Relaxed structures: P42/mnm Ti2N(111) on Fddd TiSi2(111)

2 cells of Ti2N(111) on 3 of TiSi2(111), with [10-1] along [01-1]; the film is strained by +2.5% and +2.2% in the plane and −1.1% along its normal. The learned potential PET-MAD placed the film on the substrate, for up to three pairs of terminations. DFT then relaxed up to 6 Å on each side of the interface, with the rest of the substrate held and the rest of the film rigid, and the same atoms of each slab alone.

The strained slab of P42/mnm Ti2N(111) alone (24 N and 48 Ti atoms), relaxed in r2SCAN+rVV10:
72
Lattice="-3.557 4.729 0 -10.7125 -4.729 0 0 0 25.6" pbc="T T F"
N -9.539 -2.845 6.678
Ti -13.092 -0.155 6.749
Ti -5.957 -0.155 6.749
N -5.961 1.884 6.678
Ti -11.598 -2.811 6.971
Ti -7.48 -2.798 6.96
Ti -8.02 1.919 6.971
Ti -3.902 1.931 6.961
Ti -9.545 -0.78 7.088
Ti -2.411 -0.78 7.088
N -5.972 -1.803 7.937
N -2.394 2.926 7.937
Ti -9.536 -2.913 8.884
Ti -5.959 1.816 8.884
Ti -11.659 -0.792 9.066
N -9.539 -0.769 9.091
Ti -7.421 -0.783 9.057
Ti -4.524 -0.792 9.066
N -2.405 -0.769 9.091
Ti -3.844 3.946 9.057
Ti -9.545 1.322 9.279
Ti -2.411 1.322 9.279
N -13.107 0.229 10.234
N -5.972 0.229 10.234
Ti -9.533 -0.854 11.125
Ti -2.398 -0.854 11.125
Ti -10.988 -3.474 11.338
N -9.536 1.237 11.34
N -2.401 1.237 11.34
Ti -7.411 1.255 11.338
Ti -8.106 -3.488 11.351
Ti -4.528 1.241 11.351
Ti -13.124 -1.389 11.54
Ti -5.99 -1.389 11.54
N -9.546 -2.475 12.457
N -5.969 2.254 12.457
Ti -9.529 1.168 13.381
Ti -2.394 1.168 13.381
N -13.112 -1.462 13.591
Ti -10.986 -1.453 13.584
Ti -8.104 -1.471 13.592
N -5.978 -1.462 13.591
Ti -3.851 -1.453 13.584
Ti -4.526 3.258 13.592
Ti -9.563 -4.089 13.801
Ti -5.985 0.64 13.801
N -9.545 -0.447 14.701
N -2.41 -0.447 14.701
Ti -5.976 -1.547 15.592
Ti -2.399 3.182 15.592
N -9.556 -4.187 15.882
Ti -10.995 0.545 15.858
Ti -8.095 0.538 15.865
N -5.978 0.542 15.882
Ti -3.86 0.545 15.858
Ti -0.961 0.538 15.865
Ti -9.557 -2.057 16.037
Ti -5.979 2.672 16.037
N -9.544 1.597 16.972
N -2.409 1.597 16.972
Ti -9.555 -4.185 17.938
Ti -5.977 0.544 17.938
Ti -11.687 -2.076 18.007
Ti -7.424 -2.072 17.998
Ti -8.109 2.653 18.007
Ti -3.847 2.657 17.998
Ti -9.554 -0.112 18.142
Ti -2.419 -0.112 18.142
N -9.556 -2.09 18.22
N -5.978 2.639 18.22
N -13.127 -1.141 18.896
N -5.992 -1.141 18.896

The interface (24 N, 48 Si and 72 Ti atoms), relaxed in r2SCAN+rVV10:
144
Lattice="-3.557 4.729 0 -10.7125 -4.729 0 0 0 40.32" pbc="T T F"
Si -11.875 -0.76 6.653
Si -7.118 -0.76 6.653
Si -2.362 -0.76 6.653
Si -10.578 -2.696 7.231
Si -9.378 2.034 7.231
Si -4.622 2.034 7.231
Ti -9.451 -0.42 7.576
Ti -4.694 -0.42 7.576
Ti -3.495 4.31 7.576
Ti -8.276 -3.191 8.376
Ti -7.077 1.538 8.376
Ti -2.32 1.538 8.376
Si -11.788 -0.974 8.987
Si -7.031 -0.974 8.987
Si -2.275 -0.974 8.987
Si -10.624 -3.79 9.718
Si -9.424 0.939 9.718
Si -4.668 0.939 9.718
Si -9.494 -1.561 9.99
Si -4.738 -1.561 9.99
Si -3.538 3.168 9.99
Si -11.896 0.415 10.964
Si -7.139 0.415 10.964
Si -2.382 0.415 10.964
Ti -11.838 -2.147 11.274
Ti -7.081 -2.147 11.274
Ti -5.882 2.582 11.274
Ti -9.471 -0.218 12.181
Ti -4.715 -0.218 12.181
Ti -3.515 4.511 12.181
Si -9.451 -2.74 12.505
Si -8.251 1.989 12.505
Si -3.495 1.989 12.505
Si -11.829 -0.826 13.434
Si -7.072 -0.826 13.434
Si -2.316 -0.826 13.434
Si -10.692 1.402 13.714
Si -5.935 1.402 13.714
Si -1.179 1.402 13.714
Si -9.513 -1.414 14.644
Si -4.756 -1.414 14.644
Si -3.557 3.315 14.644
Ti -9.492 -3.936 14.968
Ti -8.293 0.793 14.968
Ti -3.536 0.793 14.968
Ti -11.883 -2.015 15.894
Ti -7.133 -2.002 15.902
Ti -5.921 2.705 15.92
Si -10.655 0.173 16.128
Si -5.887 0.183 16.237
Si -1.144 0.182 16.193
Si -9.51 -2.593 17.139
Si -8.279 2.111 17.141
Si -3.475 2.104 17.129
Si -13.103 -0.371 17.426
Si -3.596 -0.39 17.434
Si -8.359 -0.379 17.468
Si -10.757 1.469 18.135
Si -1.176 1.518 18.341
Si -5.997 1.503 18.429
Ti -10.731 -0.969 18.646
Ti -4.715 3.675 18.644
Ti -5.994 -1.095 18.717
Ti -8.351 0.974 19.644
Ti -3.582 1.072 19.561
Ti -9.571 -3.794 19.686
Si -3.57 -1.416 19.943
Si -12.841 -1.58 19.962
Si -8.933 -1.337 20.313
Si -7.148 -2.919 20.492
Si -1.497 0.082 20.756
Si -5.658 0.162 20.797
N -10.757 -3.708 21.388
N -7.089 1.1 21.421
Ti -10.598 -0.085 22.115
Ti -8.579 2.315 22.11
Ti -3.6 0.087 22.269
Ti -5.624 2.281 22.253
Ti -9.306 -2.765 22.418
Ti -12.231 -2.681 22.381
N -7.128 -2.687 22.389
Ti -7.385 -0.615 22.478
N -3.579 2.107 22.496
Ti -3.446 4.098 22.583
N -10.734 -1.696 23.458
N -7.147 3.112 23.468
Ti -7.103 -2.749 24.381
N -7.176 -0.599 24.545
Ti -3.608 2.023 24.479
Ti -9.282 -0.678 24.617
Ti -12.143 -0.619 24.585
Ti -5.06 -0.61 24.606
Ti -2.155 -0.612 24.629
N -3.571 4.114 24.625
Ti -10.757 -3.264 24.841
Ti -7.174 1.5 24.808
N -10.721 0.383 25.733
N -3.606 0.371 25.755
Ti -7.163 -0.701 26.64
Ti -3.569 4.031 26.665
N -10.741 -3.331 26.863
Ti -8.615 -3.322 26.855
Ti -9.29 1.388 26.864
N -7.163 1.398 26.863
Ti -5.037 1.407 26.855
Ti -2.155 1.389 26.864
Ti -10.749 -1.229 27.073
Ti -3.614 -1.23 27.073
N -7.171 -2.315 27.99
N -3.593 2.414 27.99
Ti -10.731 -3.402 28.914
Ti -7.153 1.327 28.914
Ti -12.863 -1.312 29.125
N -10.737 -1.302 29.123
Ti -8.611 -1.294 29.116
Ti -5.728 -1.312 29.125
N -3.602 -1.302 29.123
Ti -5.033 3.436 29.116
Ti -10.745 0.8 29.336
Ti -3.611 0.8 29.336
N -7.17 -0.288 30.224
N -3.592 4.441 30.224
Ti -10.733 -1.387 31.172
Ti -3.599 -1.387 31.172
Ti -9.309 -4.023 31.384
N -10.739 0.692 31.384
Ti -8.611 0.721 31.369
Ti -5.731 0.706 31.384
N -3.604 0.692 31.384
Ti -1.476 0.721 31.369
Ti -7.19 -1.906 31.546
Ti -3.612 2.823 31.546
N -10.752 -2.982 32.511
N -7.175 1.747 32.511
Ti -10.731 0.682 33.388
Ti -3.596 0.681 33.388
Ti -12.272 -1.995 33.484
Ti -9.236 -2.019 33.505
Ti -5.137 -1.995 33.484
Ti -5.658 2.71 33.505
Ti -7.198 0.076 33.702
Ti -0.064 0.076 33.702
N -7.187 -1.973 33.755
N -3.609 2.756 33.755

The strained slab of P42/mnm Ti2N(111) alone (24 N and 48 Ti atoms), relaxed in r2SCAN+rVV10:
72
Lattice="-3.557 4.729 0 -10.7125 -4.729 0 0 0 25.6" pbc="T T F"
N -10.753 -3.671 6.762
N -7.176 1.058 6.762
N -7.181 -2.746 7.375
Ti -10.735 -0.007 7.418
Ti -3.6 -0.007 7.418
N -3.603 1.983 7.375
Ti -12.201 -2.721 7.611
Ti -9.297 -2.73 7.614
Ti -7.187 -0.652 7.646
Ti -8.624 2.008 7.611
Ti -5.72 2 7.614
Ti -3.609 4.077 7.646
N -10.748 -1.683 8.632
N -7.17 3.046 8.632
Ti -7.179 -2.776 9.557
Ti -3.602 1.953 9.557
Ti -12.207 -0.639 9.719
Ti -9.29 -0.649 9.728
N -7.18 -0.639 9.709
Ti -5.073 -0.639 9.719
Ti -2.155 -0.648 9.728
N -3.602 4.09 9.709
Ti -10.762 -3.27 10.013
Ti -7.184 1.459 10.013
N -10.749 0.358 10.897
N -3.615 0.358 10.897
Ti -7.175 -0.733 11.793
Ti -3.597 3.996 11.793
N -10.758 -3.347 12.01
Ti -8.632 -3.338 12.003
Ti -9.307 1.372 12.011
N -7.181 1.382 12.01
Ti -5.055 1.391 12.003
Ti -2.172 1.372 12.011
Ti -10.766 -1.246 12.22
Ti -3.631 -1.246 12.22
N -7.188 -2.332 13.137
N -3.61 2.398 13.137
Ti -10.748 -3.418 14.061
Ti -7.17 1.311 14.061
Ti -12.88 -1.328 14.272
N -10.754 -1.318 14.271
Ti -8.628 -1.31 14.264
Ti -5.745 -1.328 14.272
N -3.619 -1.319 14.271
Ti -5.05 3.42 14.264
Ti -10.763 0.783 14.483
Ti -3.628 0.783 14.483
N -7.187 -0.304 15.371
N -3.609 4.425 15.371
Ti -10.751 -1.403 16.319
Ti -3.616 -1.403 16.319
Ti -9.326 -4.039 16.532
N -10.756 0.676 16.531
Ti -8.628 0.705 16.516
Ti -5.748 0.69 16.532
N -3.622 0.676 16.531
Ti -1.494 0.705 16.516
Ti -7.207 -1.922 16.694
Ti -3.629 2.807 16.694
N -10.77 -2.998 17.659
N -7.192 1.731 17.659
Ti -10.748 0.665 18.535
Ti -3.614 0.665 18.535
Ti -12.289 -2.011 18.632
Ti -5.154 -2.011 18.632
Ti -9.254 -2.035 18.653
Ti -5.676 2.694 18.653
Ti -7.216 0.059 18.849
Ti -0.081 0.06 18.849
N -7.205 -1.989 18.902
N -3.627 2.74 18.902
